Relaxed structures: P4/nmm LaCuOSe(100) on I-42d CuBSe2(110)

3 cells of LaCuOSe(100) on 3 of CuBSe2(110), with [01-1] along [001]; the film is strained by +2.3% and −0.6% in the plane and −0.4% along its normal. The learned potential PET-MAD placed the film on the substrate, for up to three pairs of terminations. DFT then relaxed up to 6 Å on each side of the interface, with the rest of the substrate held and the rest of the film rigid, and the same atoms of each slab alone.

The interface (30 B, 57 Cu, 27 La, 27 O and 87 Se atoms), relaxed in r2SCAN+rVV10:
228
Lattice="-7.6281 5.8993 0 -3.0293 -11.7986 0 0 0 50.4" pbc="T T F"
Se -3.896 -10.848 7.093
Se -5.428 -4.949 7.093
Se -6.962 0.95 7.093
Se -9.337 -2.504 7.747
Se -3.241 -2.504 7.747
Se -4.774 3.395 7.747
Cu -7.231 -6.086 8.024
Cu -8.764 -0.186 8.024
Cu -2.669 -0.186 8.024
B -3.562 -9.237 8.092
B -5.095 -3.338 8.092
B -6.628 2.562 8.092
Cu -3.158 -11.577 9.257
Se -4.788 -8.182 9.288
Cu -4.691 -5.678 9.257
Se -6.321 -2.283 9.288
Cu -6.224 0.221 9.257
Se -7.854 3.617 9.288
B -6.765 -8.861 9.468
B -8.298 -2.961 9.468
B -2.203 -2.961 9.468
Se -8.476 -5.032 9.675
Se -2.381 -5.032 9.675
Se -3.914 0.868 9.675
Se -7.658 -7.98 11.168
Se -9.191 -2.08 11.168
Se -3.096 -2.081 11.168
Cu -3.761 -8.837 11.349
B -7.617 -5.904 11.347
B -1.522 -5.904 11.347
Cu -5.294 -2.938 11.349
B -3.055 -0.005 11.347
Cu -6.827 2.962 11.349
Se -5.625 -5.293 11.482
Se -7.158 0.606 11.482
Se -1.063 0.606 11.482
Se -8.669 -5.298 13.026
Se -2.573 -5.298 13.026
Se -4.106 0.601 13.026
B -4.562 -5.899 13.198
Cu -8.376 -2.95 13.198
Cu -2.281 -2.95 13.198
B -6.095 0 13.198
B 0 0 13.198
Cu -3.814 2.95 13.198
Se -4.644 -7.976 13.37
Se -6.177 -2.076 13.37
Se -7.71 3.823 13.37
Se -3.878 -10.925 14.891
Se -5.411 -5.026 14.891
Se -6.944 0.874 14.891
B -3.796 -8.849 15.063
Cu -7.61 -5.899 15.063
Cu -1.515 -5.899 15.063
B -5.329 -2.95 15.063
Cu -3.048 0 15.063
B -6.862 2.95 15.063
Se -9.435 -2.348 15.235
Se -3.34 -2.348 15.235
Se -4.873 3.551 15.235
Se -4.854 -8.248 16.755
Se -6.388 -2.348 16.755
Se -7.92 3.551 16.755
Cu -4.562 -5.899 16.927
B -8.376 -2.95 16.927
B -2.281 -2.95 16.927
Cu -6.095 0 16.927
Cu 0 0 16.927
B -3.814 2.95 16.927
Se -8.458 -5.026 17.099
Se -2.363 -5.026 17.099
Se -3.896 0.873 17.099
Se -7.692 -7.976 18.619
Se -9.225 -2.076 18.619
Se -3.129 -2.076 18.619
Cu -3.796 -8.849 18.791
B -7.61 -5.899 18.791
B -1.515 -5.899 18.791
Cu -5.329 -2.95 18.791
B -3.048 0 18.791
Cu -6.862 2.95 18.791
Se -5.621 -5.298 18.963
Se -7.154 0.601 18.963
Se -1.059 0.601 18.963
Se -8.702 -5.286 20.481
Se -2.569 -5.29 20.479
Se -4.091 0.589 20.511
Cu -6.811 -8.852 20.638
B -4.548 -5.928 20.633
B -6.078 -0.012 20.631
Cu -8.378 -2.922 20.665
Cu -2.298 -2.925 20.691
B -0.042 -0.013 20.686
Se -4.61 -8.004 20.839
Se -6.168 -2.081 20.814
Se -7.716 3.811 20.814
Se -5.386 -5.019 22.273
Se -6.881 0.862 22.324
Se -3.888 -10.961 22.44
Cu -9.059 -0.055 22.445
B -3.717 -8.899 22.527
B -5.273 -2.947 22.502
B -6.812 2.966 22.488
Cu -7.685 -5.619 22.617
Se -4.856 3.655 22.65
Se -3.339 -2.148 22.721
Se -9.389 -2.397 22.766
Cu -3.225 0.448 22.915
B -8.1 -3.623 23.762
B -2.094 -3.242 23.811
B -3.663 2.529 23.807
Cu -4.43 -6.088 24.141
Cu -5.867 -0.307 24.128
Se -4.846 -8.428 24.234
Se -6.321 -2.666 24.234
Se -7.894 3.447 24.204
Se -2.35 -5.045 24.423
Cu -0.081 -0.024 24.693
Se -8.45 -5.219 24.767
Se -4.178 1.081 25.047
Se -0.882 0.349 26.991
O -8.364 -7.46 27.104
O -4.771 -5.556 27.11
La -6.1 -7.381 27.203
O -1.249 -3.576 27.233
Se -4.522 -1.614 27.186
La -6.627 2.469 27.203
Se -8.17 -3.237 27.251
La -2.468 -5.525 27.393
Cu -3.241 0.45 27.409
Cu -2.853 -9.446 27.711
Cu -6.775 -1.418 27.853
La -9.068 -6.156 29.016
La -5.512 -4.193 28.996
La -1.962 -2.239 29.027
O -6.718 -6.228 29.077
O -7.208 3.606 29.11
Cu -4.696 -10.213 29.231
O -3.174 -4.287 29.158
Cu -4.943 -0.331 29.239
Se -4.083 2.017 29.167
Se -3.633 -7.82 29.287
Cu -8.711 -2.303 29.406
Se -7.634 0.151 29.366
O -8.502 -7.157 31.143
Cu -2.926 -9.227 31.237
La -6.144 -7.257 31.192
La -2.59 -5.304 31.228
O -4.971 -5.199 31.151
O -1.401 -3.224 31.164
Se -4.529 -1.653 31.238
Cu -7.02 -1.371 31.231
Se -0.976 0.309 31.179
Cu -3.466 0.626 31.218
La -6.657 2.572 31.194
Se -8.072 -3.657 31.27
Cu -4.659 -10.091 33.198
Se -3.584 -7.804 33.198
O -6.724 -6.175 33.199
La -9.103 -6.085 33.2
O -3.172 -4.208 33.199
La -5.55 -4.118 33.2
Cu -8.735 -2.225 33.198
La -1.998 -2.152 33.2
Cu -5.182 -0.259 33.198
Se -7.66 0.061 33.198
Se -4.107 2.028 33.198
O -7.247 3.658 33.199
Cu -2.944 -9.148 35.21
La -6.119 -7.258 35.21
O -8.497 -7.167 35.211
La -2.567 -5.292 35.21
O -4.944 -5.201 35.211
Se -8.092 -3.574 35.212
O -1.392 -3.234 35.211
Se -4.54 -1.608 35.212
Cu -7.02 -1.282 35.21
Se -0.987 0.358 35.212
Cu -3.467 0.684 35.21
La -6.643 2.574 35.21
Cu -4.659 -10.091 37.224
Se -3.584 -7.804 37.225
O -6.724 -6.175 37.225
La -9.103 -6.085 37.227
O -3.172 -4.208 37.225
La -5.55 -4.118 37.227
Cu -8.735 -2.225 37.224
La -1.998 -2.152 37.227
Cu -5.182 -0.259 37.224
Se -7.66 0.061 37.225
Se -4.107 2.028 37.225
O -7.247 3.658 37.225
Cu -2.919 -9.259 39.174
La -6.14 -7.255 39.196
La -2.588 -5.288 39.196
Se -8.062 -3.66 39.183
Se -4.51 -1.693 39.183
Cu -6.994 -1.393 39.174
Se -0.957 0.273 39.183
Cu -3.442 0.573 39.174
La -6.663 2.578 39.196
O -8.51 -7.156 39.279
O -4.957 -5.19 39.279
O -1.405 -3.223 39.279
Cu -4.585 -10.259 41.143
Se -3.559 -7.817 41.104
Cu -8.661 -2.393 41.143
Cu -5.109 -0.427 41.143
Se -7.635 0.048 41.104
Se -4.083 2.015 41.104
O -6.698 -6.236 41.322
O -3.145 -4.27 41.322
O -7.221 3.596 41.322
La -9.052 -6.177 41.431
La -5.499 -4.21 41.431
La -1.947 -2.244 41.431
Cu -2.759 -9.412 42.727
Cu -6.835 -1.546 42.727
Cu -3.282 0.42 42.727
La -6.019 -7.473 43.082
La -2.467 -5.506 43.082
La -6.543 2.359 43.082
O -8.288 -7.562 43.267
O -4.735 -5.595 43.267
O -1.183 -3.629 43.267
Se -8.093 -3.466 43.317
Se -4.541 -1.5 43.317
Se -0.988 0.467 43.317

The strained slab of P4/nmm LaCuOSe(100) alone (27 Cu, 27 La, 27 O and 27 Se atoms), relaxed in r2SCAN+rVV10:
108
Lattice="-7.6281 5.8993 0 -3.0293 -11.7986 0 0 0 30.24" pbc="T T F"
O -8.27 -7.575 7.013
O -4.717 -5.608 7.013
O -1.165 -3.642 7.013
Se -8.141 -3.418 7.023
Se -4.589 -1.451 7.023
Se -1.036 0.515 7.023
La -6.008 -7.471 7.22
La -2.455 -5.505 7.22
La -6.531 2.361 7.22
Cu -2.79 -9.41 7.688
Cu -6.866 -1.544 7.688
Cu -3.313 0.422 7.688
La -9.043 -6.173 8.881
La -5.49 -4.207 8.881
La -1.938 -2.24 8.881
O -6.685 -6.24 8.982
O -3.132 -4.274 8.982
O -7.208 3.592 8.982
Cu -4.594 -10.299 9.212
Se -3.559 -7.753 9.233
Cu -8.67 -2.434 9.212
Cu -5.117 -0.467 9.212
Se -7.635 0.112 9.233
Se -4.083 2.079 9.233
O -8.503 -7.143 11.035
O -4.95 -5.177 11.035
O -1.398 -3.211 11.035
Cu -2.941 -9.252 11.123
La -6.128 -7.253 11.12
La -2.576 -5.287 11.12
Cu -7.017 -1.386 11.123
Cu -3.464 0.581 11.123
La -6.651 2.579 11.12
Se -8.064 -3.655 11.165
Se -4.511 -1.688 11.165
Se -0.959 0.278 11.165
Cu -4.648 -10.087 13.107
Se -3.573 -7.801 13.107
O -6.713 -6.171 13.108
La -9.092 -6.081 13.109
O -3.161 -4.205 13.108
La -5.539 -4.115 13.109
Cu -8.724 -2.221 13.107
La -1.987 -2.149 13.109
Cu -5.171 -0.255 13.107
Se -7.649 0.065 13.107
Se -4.096 2.031 13.107
O -7.236 3.661 13.108
Cu -2.933 -9.145 15.12
La -6.109 -7.255 15.119
O -8.486 -7.164 15.12
La -2.556 -5.288 15.119
O -4.933 -5.197 15.12
Se -8.082 -3.571 15.121
O -1.381 -3.231 15.12
Se -4.529 -1.604 15.121
Cu -7.009 -1.279 15.12
Se -0.977 0.362 15.121
Cu -3.457 0.687 15.12
La -6.632 2.577 15.119
Cu -4.648 -10.087 17.134
Se -3.573 -7.801 17.134
O -6.713 -6.171 17.135
La -9.092 -6.081 17.136
O -3.161 -4.205 17.135
La -5.539 -4.115 17.136
Cu -8.724 -2.221 17.134
La -1.987 -2.149 17.136
Cu -5.171 -0.255 17.134
Se -7.649 0.065 17.134
Se -4.096 2.031 17.134
O -7.236 3.661 17.135
Cu -2.908 -9.256 19.084
La -6.13 -7.251 19.105
La -2.577 -5.285 19.105
Se -8.052 -3.656 19.092
Se -4.499 -1.69 19.092
Cu -6.984 -1.39 19.084
Se -0.947 0.276 19.092
Cu -3.431 0.577 19.084
La -6.653 2.581 19.105
O -8.499 -7.152 19.188
O -4.947 -5.186 19.188
O -1.394 -3.22 19.188
Se -3.549 -7.814 21.013
Se -7.624 0.052 21.013
Se -4.072 2.018 21.013
Cu -4.575 -10.255 21.052
Cu -8.65 -2.39 21.052
Cu -5.098 -0.423 21.052
O -6.687 -6.232 21.232
O -3.135 -4.266 21.232
O -7.21 3.6 21.232
La -9.041 -6.173 21.34
La -5.488 -4.207 21.34
La -1.936 -2.24 21.34
Cu -2.748 -9.409 22.636
Cu -6.824 -1.543 22.636
Cu -3.272 0.424 22.636
La -6.009 -7.469 22.991
La -2.456 -5.503 22.991
La -6.532 2.363 22.991
O -8.277 -7.558 23.177
O -4.724 -5.592 23.177
O -1.172 -3.625 23.177
Se -8.083 -3.463 23.227
Se -4.53 -1.496 23.227
Se -0.978 0.47 23.227
